Relaxed structures: Pm-3m Sr3SnO(100) on Fm-3m NdS(100)

5 cells of Sr3SnO(100) on 8 of NdS(100), with [02-1] along [001]; the film is strained by +0.0% and +0.0% in the plane and +0.2% along its normal. The learned potential PET-MAD placed the film on the substrate, for up to three pairs of terminations. DFT then relaxed up to 6 Å on each side of the interface, with the rest of the substrate held and the rest of the film rigid, and the same atoms of each slab alone.

The interface (40 Nd, 15 O, 40 S, 15 Sn and 45 Sr atoms), relaxed in r2SCAN+rVV10:
155
Lattice="8.111 8.111 0 -8.111 8.111 0 0 0 43.2" pbc="T T F"
S -2.027 2.035 7.592
S 2.029 2.035 7.592
S -6.082 6.091 7.592
S -2.027 6.091 7.592
S 2.028 6.091 7.592
S 6.084 6.091 7.592
S -2.027 10.146 7.592
S 2.029 10.146 7.592
Nd 0 0.007 7.85
Nd -4.056 4.062 7.85
Nd 0 4.062 7.85
Nd 4.055 4.062 7.85
Nd -4.056 8.118 7.85
Nd 0 8.118 7.85
Nd 4.055 8.118 7.85
Nd 0 12.173 7.85
S 0 0.006 10.679
Nd -2.027 2.033 10.661
Nd 2.029 2.033 10.661
S -4.056 4.062 10.679
S 0 4.062 10.679
S 4.055 4.062 10.679
Nd -6.082 6.089 10.661
Nd -2.027 6.089 10.661
Nd 2.029 6.089 10.661
Nd 6.084 6.089 10.661
S -4.056 8.117 10.679
S 0 8.117 10.679
S 4.055 8.117 10.679
Nd -2.027 10.144 10.661
Nd 2.029 10.144 10.661
S 0 12.173 10.679
Nd 0 0 13.618
S -2.028 2.028 13.618
S 2.028 2.028 13.618
Nd -4.056 4.056 13.618
Nd 0 4.056 13.618
Nd 4.056 4.056 13.618
S -6.083 6.083 13.618
S -2.028 6.083 13.618
S 2.028 6.083 13.618
S 6.083 6.083 13.618
Nd -4.056 8.111 13.618
Nd 0 8.111 13.618
Nd 4.056 8.111 13.618
S -2.028 10.139 13.618
S 2.028 10.139 13.618
Nd 0 12.167 13.618
S 4.056 12.162 16.343
Nd -1.984 2.06 16.465
Nd 1.995 2.082 16.546
S 0.006 4.134 16.511
Nd -2.067 6.12 16.468
Nd 2.079 6.122 16.544
S -4.135 8.115 16.52
S 4.136 8.106 16.516
Nd -2.083 10.108 16.545
Nd 2.062 10.096 16.471
S -0.003 12.086 16.524
Nd -1.991 14.141 16.543
Nd 1.991 14.153 16.474
S 4.054 4.059 16.573
S -8.105 8.108 16.574
S -0.005 8.111 16.574
Nd 4.068 12.139 19.007
S -1.892 2.198 19.286
S -2.222 6.189 19.291
S 2.2 10.01 19.299
S 1.929 13.997 19.304
Nd -0.092 4.358 19.427
Nd 4.358 8.205 19.445
S 1.894 2.182 19.467
S 2.162 6.234 19.466
Nd -4.354 8.021 19.455
S -2.183 10.012 19.471
Nd 0.091 11.868 19.47
S -1.884 14.059 19.47
Nd 4.047 4.074 19.649
Nd -8.09 8.11 19.567
Nd -0.028 8.104 19.569
Sr 1.036 2.466 22.445
Sr 2.383 7.101 22.446
Sr -4.128 4.157 22.484
Sr -2.438 9.248 22.453
Sr -1.112 13.866 22.454
Sn -0.749 5.698 22.571
Sn -5.674 7.454 22.581
Sn 5.582 8.892 22.581
Sn 0.688 10.662 22.595
Sn 4.018 4.112 22.836
Sr -0.045 0.068 24.996
Sr -1.641 3.292 24.974
O -4.097 4.128 24.98
Sr -3.259 6.579 24.993
Sr -0.033 8.175 24.997
Sr 3.187 9.778 24.989
Sr 1.558 13.068 25.007
O 0.777 2.487 25.085
Sr 1.576 4.914 25.147
O 2.385 7.357 25.09
O -2.459 8.992 25.089
Sr -4.892 9.787 25.147
O -0.859 13.865 25.092
Sr 4.811 6.559 25.152
Sr -1.653 11.434 25.153
Sr 0.772 2.499 27.635
Sr -4.095 4.121 27.635
Sn 4.016 4.121 27.635
Sn -0.851 5.744 27.635
Sn -5.717 7.366 27.635
Sr 2.394 7.366 27.635
Sr -2.473 8.988 27.635
Sn 5.638 8.988 27.635
Sn 0.772 10.61 27.635
Sr -0.851 13.855 27.635
Sr -0.04 0.066 30.204
O 0.772 2.499 30.204
Sr -1.662 3.31 30.204
O -4.095 4.121 30.204
Sr 1.583 4.933 30.204
Sr -3.284 6.555 30.204
Sr 4.827 6.555 30.204
O 2.394 7.366 30.204
Sr -0.04 8.177 30.204
O -2.473 8.988 30.204
Sr -4.906 9.799 30.204
Sr 3.205 9.799 30.204
Sr -1.662 11.421 30.204
Sr 1.583 13.043 30.204
O -0.851 13.855 30.204
Sr 0.77 2.496 32.78
Sr -4.096 4.119 32.78
Sr 2.393 7.363 32.78
Sr -2.474 8.985 32.78
Sr -0.852 13.852 32.78
Sn 4.019 4.122 32.883
Sn -0.848 5.744 32.883
Sn -5.714 7.366 32.883
Sn 5.641 8.988 32.883
Sn 0.774 10.611 32.883
O 0.768 2.492 35.211
O -4.098 4.114 35.211
O 2.391 7.359 35.211
O -2.476 8.981 35.211
O -0.854 13.848 35.211
Sr -0.041 0.058 35.383
Sr -1.668 3.302 35.38
Sr 1.581 4.924 35.383
Sr -3.286 6.547 35.383
Sr 4.821 6.546 35.38
Sr -0.046 8.168 35.38
Sr -4.913 9.79 35.38
Sr 3.203 9.791 35.383
Sr -1.664 11.413 35.383
Sr 1.576 13.035 35.38

The strained slab of Pm-3m Sr3SnO(100) alone (15 O, 15 Sn and 45 Sr atoms), relaxed in r2SCAN+rVV10:
75
Lattice="8.111 8.111 0 -8.111 8.111 0 0 0 26.88" pbc="T T F"
Sr 0.769 2.503 6.928
Sr -4.097 4.125 6.936
Sr 2.391 7.37 6.928
Sr -2.475 8.992 6.928
Sr -0.853 13.86 6.928
Sn 4.014 4.127 7.335
Sn -0.852 5.749 7.337
Sn -5.719 7.372 7.337
Sn 5.637 8.993 7.337
Sn 0.769 10.615 7.337
Sr -0.041 0.071 9.648
Sr -1.662 3.316 9.649
Sr 1.581 4.937 9.647
Sr -3.286 6.561 9.648
Sr 4.825 6.559 9.647
Sr -0.041 8.182 9.648
Sr -4.908 9.805 9.647
Sr 3.203 9.803 9.648
Sr -1.664 11.426 9.646
Sr 1.58 13.049 9.648
O 0.77 2.504 9.67
O -4.097 4.126 9.665
O 2.392 7.371 9.67
O -2.475 8.993 9.67
O -0.852 13.859 9.669
Sr 0.771 2.504 12.241
Sr -4.096 4.126 12.241
Sn 4.015 4.126 12.241
Sn -0.851 5.748 12.241
Sn -5.718 7.37 12.241
Sr 2.393 7.37 12.241
Sr -2.474 8.993 12.241
Sn 5.637 8.993 12.241
Sn 0.771 10.615 12.241
Sr -0.851 13.859 12.241
Sr -0.04 0.07 14.811
O 0.771 2.504 14.811
Sr -1.663 3.315 14.811
O -4.096 4.126 14.811
Sr 1.582 4.937 14.811
Sr -3.285 6.559 14.811
Sr 4.826 6.559 14.811
O 2.393 7.37 14.811
Sr -0.04 8.181 14.811
O -2.474 8.993 14.811
Sr -4.907 9.804 14.811
Sr 3.204 9.804 14.811
Sr -1.662 11.426 14.811
Sr 1.582 13.048 14.811
O -0.851 13.859 14.811
Sr 0.77 2.501 17.386
Sr -4.097 4.123 17.386
Sr 2.392 7.368 17.386
Sr -2.475 8.99 17.386
Sr -0.853 13.856 17.386
Sn 4.018 4.126 17.489
Sn -0.849 5.749 17.489
Sn -5.715 7.371 17.489
Sn 5.64 8.993 17.489
Sn 0.774 10.615 17.489
O 0.768 2.497 19.817
O -4.099 4.119 19.817
O 2.39 7.363 19.817
O -2.477 8.986 19.817
O -0.855 13.852 19.817
Sr -0.042 0.062 19.989
Sr -1.669 3.306 19.986
Sr 1.58 4.929 19.989
Sr -3.287 6.551 19.989
Sr 4.82 6.551 19.986
Sr -0.047 8.173 19.986
Sr -4.913 9.795 19.986
Sr 3.202 9.796 19.989
Sr -1.664 11.418 19.989
Sr 1.575 13.039 19.986

The interface (40 Nd, 15 O, 40 S, 15 Sn and 45 Sr atoms), relaxed in r2SCAN+rVV10:
155
Lattice="8.111 8.111 0 -8.111 8.111 0 0 0 43.2" pbc="T T F"
S -2.027 2.035 7.485
S 2.029 2.035 7.485
S -6.082 6.091 7.485
S -2.027 6.091 7.485
S 2.028 6.091 7.485
S 6.084 6.091 7.485
S -2.027 10.146 7.485
S 2.029 10.146 7.485
Nd 0 0.007 7.743
Nd -4.056 4.062 7.743
Nd 0 4.062 7.743
Nd 4.055 4.062 7.743
Nd -4.056 8.118 7.743
Nd 0 8.118 7.743
Nd 4.055 8.118 7.743
Nd 0 12.173 7.743
S 0 0.006 10.572
Nd -2.027 2.033 10.555
Nd 2.029 2.033 10.555
S -4.056 4.062 10.572
S 0 4.062 10.572
S 4.055 4.062 10.572
Nd -6.082 6.089 10.555
Nd -2.027 6.089 10.555
Nd 2.029 6.089 10.555
Nd 6.084 6.089 10.555
S -4.056 8.117 10.572
S 0 8.117 10.572
S 4.055 8.117 10.572
Nd -2.027 10.144 10.555
Nd 2.029 10.144 10.555
S 0 12.173 10.572
Nd 0 0 13.511
S -2.028 2.028 13.511
S 2.028 2.028 13.511
Nd -4.056 4.056 13.511
Nd 0 4.056 13.511
Nd 4.056 4.056 13.511
S -6.083 6.083 13.511
S -2.028 6.083 13.511
S 2.028 6.083 13.511
S 6.083 6.083 13.511
Nd -4.056 8.111 13.511
Nd 0 8.111 13.511
Nd 4.056 8.111 13.511
S -2.028 10.139 13.511
S 2.028 10.139 13.511
Nd 0 12.167 13.511
S -0.011 4.035 16.287
S -4.064 8.097 16.294
S -0.004 8.095 16.291
S 4.04 8.097 16.301
S 8.106 8.106 16.3
S -4.065 12.144 16.291
S 0.002 12.147 16.292
S 4.045 12.153 16.291
Nd -2.033 6.07 16.439
Nd -6.089 10.126 16.429
Nd 2.02 10.12 16.43
Nd -2.035 14.177 16.375
Nd 2.056 6.065 16.487
Nd 6.072 10.087 16.496
Nd -2.036 10.159 16.477
Nd 1.984 14.181 16.482
Nd -0.038 4.01 19.001
Nd 4.004 4.065 19.036
Nd -4.053 8.112 19.018
Nd 0.014 8.061 19.01
Nd -0.059 12.11 19.035
Nd 4.023 12.157 19.009
Nd 4.092 8.124 19.063
Nd 0.016 16.133 19.056
S -2.04 6.068 19.443
S -6.11 10.108 19.36
S 2.012 10.111 19.36
S 2.017 6.067 19.524
S -2.054 10.107 19.502
S 6.085 10.115 19.534
S 2.024 14.152 19.498
S -2.067 14.117 20.379
Sr -4.591 6.593 22.423
Sr 3.559 6.653 22.439
Sr -1.488 8.368 22.433
Sr -6.152 10.001 22.366
Sr 1.921 10.003 22.365
Sr -2.789 3.475 22.465
Sr 0.321 5.289 22.485
Sr 6.712 8.347 22.487
Sr -2.827 11.619 22.461
Sr 0.295 13.329 22.519
O 2.865 4.274 22.59
O -7.098 7.612 22.588
O 4.319 9.064 22.564
O -0.45 10.924 22.609
O -2.126 5.922 22.73
Sn -0.497 2.7 24.962
Sr 2.764 4.267 25.019
Sr -6.986 7.621 25.023
Sn 1.11 7.558 24.969
Sn -3.748 9.172 24.974
Sr 4.305 9.159 25.012
Sr -0.458 10.79 25.027
Sn 2.749 12.417 24.971
Sn -2.123 14.048 25.009
Sr -2.142 5.938 25.079
Sr -2.936 3.5 27.596
O 2.742 4.311 27.596
Sr 0.309 5.122 27.596
O -2.124 5.933 27.596
Sr -4.558 6.744 27.596
Sr 3.553 6.744 27.596
O -6.991 7.555 27.596
Sr -1.313 8.367 27.596
Sr 6.798 8.367 27.596
O 4.364 9.178 27.596
Sr -6.18 9.989 27.596
Sr 1.931 9.989 27.596
O -0.502 10.8 27.596
Sr -2.936 11.611 27.596
Sr 0.309 13.233 27.596
Sn -0.502 2.689 30.166
Sr 2.742 4.311 30.166
Sr -2.124 5.933 30.166
Sr -6.991 7.555 30.166
Sn 1.12 7.555 30.166
Sn -3.747 9.178 30.166
Sr 4.364 9.178 30.166
Sr -0.502 10.8 30.166
Sn 2.742 12.422 30.166
Sn -2.124 14.044 30.166
Sr -2.94 3.5 32.766
O 2.739 4.311 32.799
Sr 0.307 5.126 32.765
O -2.128 5.934 32.799
Sr -4.56 6.748 32.765
Sr 3.549 6.744 32.766
O -6.995 7.556 32.799
Sr -1.318 8.366 32.766
Sr 6.795 8.37 32.765
O 4.361 9.178 32.799
Sr -6.185 9.989 32.766
Sr 1.929 9.992 32.765
O -0.506 10.8 32.799
Sr -2.938 11.615 32.765
Sr 0.304 13.233 32.766
Sn -0.506 2.691 35.149
Sn 1.116 7.558 35.149
Sn -3.75 9.18 35.149
Sn 2.738 12.424 35.149
Sn -2.128 14.046 35.149
Sr 2.737 4.308 35.509
Sr -2.129 5.931 35.509
Sr -6.996 7.553 35.509
Sr 4.36 9.175 35.509
Sr -0.507 10.797 35.509

The strained slab of Pm-3m Sr3SnO(100) alone (15 O, 15 Sn and 45 Sr atoms), relaxed in r2SCAN+rVV10:
75
Lattice="8.111 8.111 0 -8.111 8.111 0 0 0 26.88" pbc="T T F"
Sr -2.961 3.459 6.894
Sr 0.282 5.081 6.896
Sr -4.584 6.703 6.896
Sr 3.528 6.704 6.894
Sr -1.339 8.326 6.894
Sr 6.771 8.325 6.896
Sr -6.205 9.948 6.894
Sr 1.905 9.948 6.896
Sr -2.962 11.57 6.896
Sr 0.283 13.192 6.894
O 2.717 4.269 7.069
O -2.15 5.892 7.069
O -7.017 7.514 7.069
O 4.339 9.136 7.069
O -0.528 10.758 7.069
Sn -0.527 2.649 9.442
Sn 1.095 7.516 9.442
Sn -3.772 9.138 9.442
Sn 2.717 12.382 9.442
Sn -2.15 14.004 9.442
Sr 2.717 4.271 9.501
Sr -2.149 5.894 9.501
Sr -7.016 7.516 9.501
Sr 4.339 9.138 9.501
Sr -0.527 10.76 9.501
Sr -2.96 3.462 12.074
O 2.718 4.273 12.074
Sr 0.284 5.084 12.074
O -2.149 5.895 12.074
Sr -4.582 6.706 12.074
Sr 3.529 6.706 12.074
O -7.015 7.517 12.074
Sr -1.338 8.328 12.074
Sr 6.773 8.328 12.074
O 4.34 9.139 12.074
Sr -6.204 9.95 12.074
Sr 1.907 9.95 12.074
O -0.527 10.762 12.074
Sr -2.96 11.573 12.074
Sr 0.285 13.195 12.074
Sn -0.527 2.651 14.643
Sr 2.718 4.273 14.643
Sr -2.149 5.895 14.643
Sr -7.015 7.517 14.643
Sn 1.096 7.517 14.643
Sn -3.771 9.139 14.643
Sr 4.34 9.139 14.643
Sr -0.527 10.762 14.643
Sn 2.718 12.384 14.643
Sn -2.149 14.006 14.643
Sr -2.965 3.462 17.244
Sr 0.282 5.087 17.242
Sr -4.584 6.71 17.242
Sr 3.524 6.706 17.244
Sr -1.342 8.328 17.244
Sr 6.771 8.332 17.242
Sr -6.209 9.95 17.244
Sr 1.905 9.954 17.242
Sr -2.962 11.576 17.242
Sr 0.28 13.195 17.244
O 2.714 4.273 17.277
O -2.152 5.895 17.277
O -7.019 7.517 17.277
O 4.337 9.14 17.277
O -0.53 10.762 17.277
Sn -0.53 2.653 19.627
Sn 1.092 7.519 19.627
Sn -3.775 9.142 19.627
Sn 2.714 12.386 19.627
Sn -2.152 14.008 19.627
Sr 2.713 4.27 19.987
Sr -2.153 5.892 19.987
Sr -7.02 7.514 19.987
Sr 4.335 9.137 19.987
Sr -0.531 10.759 19.987
